Relaxed surfaces of WPd2Te6 (P-31m)

Miller indices refer to the conventional cell with roughly a = 6.8 Å, c = 5.5 Å. A slab's termination, or an adsorbate's site, needn't be the most stable one. Unless it was free, the lattice is the bulk crystal's, which may come from another functional.

A (0001) slab (4 Pd, 12 Te and 2 W atoms, net moment 1.3 μB), relaxed in RPBE with the first 6 atoms held:
18
Lattice="6.8921 0 0 -3.446 5.9687 0 0 0 23.3725" pbc="T T F"
Te 2.261 0 10.392
Te -1.131 1.958 10.392
Te 2.315 4.01 10.392
Te 4.631 0 12.981
Te 1.131 1.958 12.981
Te -2.315 4.01 12.981
Te 4.556 0 7.351
Te 1.168 2.023 7.351
Te -2.278 3.945 7.351
W 0 0 8.596
Pd 3.446 1.99 8.907
Pd 0 3.979 8.907
Pd 3.446 1.99 14.465
Pd 0 3.979 14.465
W 0 0 14.777
Te 2.336 0 16.021
Te -1.168 2.023 16.021
Te 2.278 3.945 16.021

A (0001) slab with H added as an adsorbate (1 H, 4 Pd, 12 Te and 2 W atoms, net moment 1.1 μB), relaxed in RPBE with the first 9 atoms held:
19
Lattice="6.8921 0 0 -3.446 5.9687 0 0 0 23.3725" pbc="T T F"
Te 4.556 0 6.1
Te 1.168 2.024 6.1
Te -2.278 3.945 6.1
W 0 0 7.349
Pd 3.446 1.99 7.656
Pd 0 3.979 7.656
Te 2.261 0 9.142
Te -1.131 1.958 9.142
Te 2.315 4.01 9.142
Te 4.755 0 11.857
Te 1.069 1.851 11.857
Te -2.378 4.118 11.857
Pd 3.446 1.99 13.193
Pd 0 3.979 13.193
W 0 0 13.802
Te 2.47 0 14.811
Te -1.235 2.139 14.811
Te 2.211 3.83 14.811
H 0 0 15.511

A (0001) slab (4 Pd, 12 Te and 2 W atoms, net moment 0.2 μB), relaxed in RPBE with the first 9 atoms held:
18
Lattice="6.8921 0 0 -3.446 5.9687 0 0 0 23.3725" pbc="T T F"
Te 4.556 0 6.1
Te 1.168 2.024 6.1
Te -2.278 3.945 6.1
W 0 0 7.349
Pd 3.446 1.99 7.656
Pd 0 3.979 7.656
Te 2.261 0 9.142
Te -1.131 1.958 9.142
Te 2.315 4.01 9.142
Te 4.709 0 11.806
Te 1.092 1.891 11.806
Te -2.355 4.078 11.806
Pd 3.446 1.99 13.249
Pd 0 3.979 13.249
W 0 0 13.648
Te 2.366 0 14.837
Te -1.183 2.049 14.837
Te 2.263 3.919 14.837

A (0001) slab with O2H added as an adsorbate (1 H, 2 O, 4 Pd, 12 Te and 2 W atoms, net moment 1.8 μB), relaxed in RPBE with the first 9 atoms held:
21
Lattice="6.8921 0 0 -3.446 5.9687 0 0 0 23.3725" pbc="T T F"
Te 4.556 0 6.1
Te 1.168 2.024 6.1
Te -2.278 3.945 6.1
W 0 0 7.349
Pd 3.446 1.99 7.656
Pd 0 3.979 7.656
Te 2.261 0 9.142
Te -1.131 1.958 9.142
Te 2.315 4.01 9.142
Te 5.202 0.073 14.941
Te 0.851 1.601 14.936
Te -2.261 4.161 14.957
Pd 3.591 1.922 15.933
Pd 0.081 3.814 16.209
W -3.238 5.801 17.191
Te 2.946 0.008 17.645
Te 2.27 3.474 17.64
Te -1.137 2.084 18.047
O -3.101 5.664 18.949
O -0.434 2.269 19.939
H 0.02 1.425 20.14

A (0001) slab with O2H added as an adsorbate (1 H, 2 O, 4 Pd, 12 Te and 2 W atoms, net moment 1.2 μB), relaxed in RPBE with the first 9 atoms held:
21
Lattice="6.8921 0 0 -3.446 5.9687 0 0 0 23.3725" pbc="T T F"
Te 4.556 0 6.1
Te 1.168 2.024 6.1
Te -2.278 3.945 6.1
W 0 0 7.349
Pd 3.446 1.99 7.656
Pd 0 3.979 7.656
Te 2.261 0 9.142
Te -1.131 1.958 9.142
Te 2.315 4.01 9.142
Te 1.2 1.77 11.849
Te 1.386 5.634 12.243
Te 4.531 3.764 12.437
Pd 3.284 1.598 13.664
Pd 0.114 3.661 13.724
W 0.343 0.193 13.753
Te 2.432 4 15.085
Te 5.637 1.777 15.174
Te -1.089 5.653 15.357
O 1.906 4.811 17.028
O 1.135 3.824 17.79
H 1.828 3.481 18.388

A (0001) slab with H added as an adsorbate (1 H, 4 Pd, 12 Te and 2 W atoms, net moment 1 μB), relaxed in RPBE with the first 9 atoms held:
19
Lattice="6.8921 0 0 -3.446 5.9687 0 0 0 23.3725" pbc="T T F"
Te 4.556 0 6.1
Te 1.168 2.024 6.1
Te -2.278 3.945 6.1
W 0 0 7.349
Pd 3.446 1.99 7.656
Pd 0 3.979 7.656
Te 2.261 0 9.142
Te -1.131 1.958 9.142
Te 2.315 4.01 9.142
Te 1.183 2.047 11.774
Te 4.837 0.101 12.179
Te -2.329 4.238 12.179
Pd 3.33 2.061 13.532
Pd 0.122 3.913 13.532
W 0.336 0.578 13.806
Te 2.476 4.285 14.95
Te 5.489 2.162 15.115
Te -0.87 5.834 15.115
H 0.783 1.353 15.286

A (0001) slab with H added as an adsorbate (1 H, 4 Pd, 12 Te and 2 W atoms, net moment 1.7 μB), relaxed in RPBE with the first 9 atoms held:
19
Lattice="6.8921 0 0 -3.446 5.9687 0 0 0 23.3725" pbc="T T F"
Te 4.556 0 6.1
Te 1.168 2.024 6.1
Te -2.278 3.945 6.1
W 0 0 7.349
Pd 3.446 1.99 7.656
Pd 0 3.979 7.656
Te 2.261 0 9.142
Te -1.131 1.958 9.142
Te 2.315 4.01 9.142
Te 0.465 1.686 14.294
Te 0.249 5.885 15.111
Te 3.705 4.003 15.152
Pd -0.627 3.522 16.071
W 6.234 0.369 16.252
Pd 2.359 1.94 16.448
Te 1.41 4.187 17.675
Te 4.777 2.033 17.795
Te 1.188 0.221 18.288
H 0.672 1.443 19.36

A (0001) slab (4 Pd, 12 Te and 2 W atoms, net moment 1 μB), relaxed in RPBE with the first 9 atoms held:
18
Lattice="6.8921 0 0 -3.446 5.9687 0 0 0 23.3725" pbc="T T F"
Te 4.556 0 6.1
Te 1.168 2.024 6.1
Te -2.278 3.945 6.1
W 0 0 7.349
Pd 3.446 1.99 7.656
Pd 0 3.979 7.656
Te 2.261 0 9.142
Te -1.131 1.958 9.142
Te 2.315 4.01 9.142
Te 1.083 1.874 11.74
Te 4.473 3.973 12.268
Te 1.206 5.859 12.268
Pd 3.264 1.887 13.622
Pd 0.005 3.769 13.623
W 0.216 0.372 13.7
Te 2.352 4.071 14.951
Te 5.612 1.913 15.231
Te -1.147 5.815 15.231
